Relaxed structures: Cmcm LaRh(010) on I4/mmm ZrAl3(001)

1 cell of LaRh(010) on 1 of ZrAl3(001), with [001] along [010]; the film is strained by +0.7% and −2.5% in the plane and +1.7% along its normal. The learned potential PET-MAD placed the film on the substrate, for up to three pairs of terminations. DFT then relaxed up to 6 Å on each side of the interface, with the rest of the substrate held and the rest of the film rigid, and the same atoms of each slab alone.

The interface (12 Al, 4 La, 4 Rh and 4 Zr atoms), relaxed in r2SCAN+rVV10:
24
Lattice="3.994 0 0 0 3.994 0 0 0 40.32" pbc="T T F"
Al 1.994 1.998 7.082
Zr 3.993 3.992 7.255
Al 1.998 0.001 9.209
Al 0 1.996 9.209
Zr 0.004 3.992 11.226
Al 2 1.995 11.395
Al 1.997 0 13.485
Al 0 1.997 13.485
Al 0 0 15.626
Zr 1.997 1.997 15.738
Al 1.992 0 17.773
Al 3.989 1.997 17.773
Zr 1.987 1.996 19.836
Al 3.984 3.993 19.901
Al 3.978 1.996 22.021
Al 1.988 3.993 22.013
Rh 0 3.993 23.764
La 1.961 1.995 24.575
Rh 0.917 3.983 26.742
La 3.322 1.985 27.609
La 1.299 3.979 30.18
Rh 3.296 1.985 30.722
Rh 1.294 1.959 32.769
La 3.298 3.963 33.351

The strained slab of Cmcm LaRh(010) alone (4 La and 4 Rh atoms), relaxed in r2SCAN+rVV10:
8
Lattice="3.994 0 0 0 3.994 0 0 0 22.4" pbc="T T F"
La 1.26 1.969 6.648
Rh 3.243 3.951 7.266
Rh 1.248 3.979 9.276
La 3.249 1.978 9.857
La 1.252 3.977 12.463
Rh 3.249 1.983 13.004
Rh 1.247 1.957 15.051
La 3.252 3.961 15.633

The interface (12 Al, 4 La, 4 Rh and 4 Zr atoms), relaxed in r2SCAN+rVV10:
24
Lattice="3.994 0 0 0 3.994 0 0 0 40.32" pbc="T T F"
Al 3.988 1.996 6.997
Al 1.994 3.993 6.999
Al 3.989 0 9.102
Zr 1.993 1.996 9.198
Al 1.994 0 11.232
Al 3.991 1.996 11.233
Zr 1.997 1.997 13.251
Al 0 0 13.362
Al 1.997 0 15.504
Al 0 1.997 15.504
Al 1.997 1.997 17.646
Zr 0 0 17.758
Al 1.996 0 19.803
Al 0 1.997 19.788
Zr 0 0 21.815
Al 1.999 1.997 22.049
Rh 0.03 1.998 23.95
La 2.003 0.001 24.703
Rh 0.784 2.007 26.837
La 3.218 0.014 27.753
La 1.206 2.008 30.359
Rh 3.202 0.014 30.901
Rh 1.201 3.982 32.947
La 3.205 1.992 33.53
